Relaxed surfaces of SrNaI2Bi (P4/nmm)

Miller indices refer to the conventional cell with roughly a = 4.5 Å, c = 16.9 Å. A slab's termination, or an adsorbate's site, needn't be the most stable one. Unless it was free, the lattice is the bulk crystal's, which may come from another functional.

A (001) slab (2 Bi, 4 I, 2 Na and 2 Sr atoms), relaxed in r2SCAN+rVV10 with the first 2 atoms held:
10
Lattice="4.5472 0 0 0 4.5472 0 0 0 29.283" pbc="T T F"
I 3.41 3.41 13.954
Sr 1.137 1.137 15.072
I 3.41 3.41 7.698
Na 1.137 1.137 7.975
Na 3.41 3.41 10.829
I 1.137 1.137 11.114
Bi 3.41 1.137 17.768
Bi 1.137 3.41 17.768
Sr 3.41 3.41 20.447
I 1.137 1.137 21.751
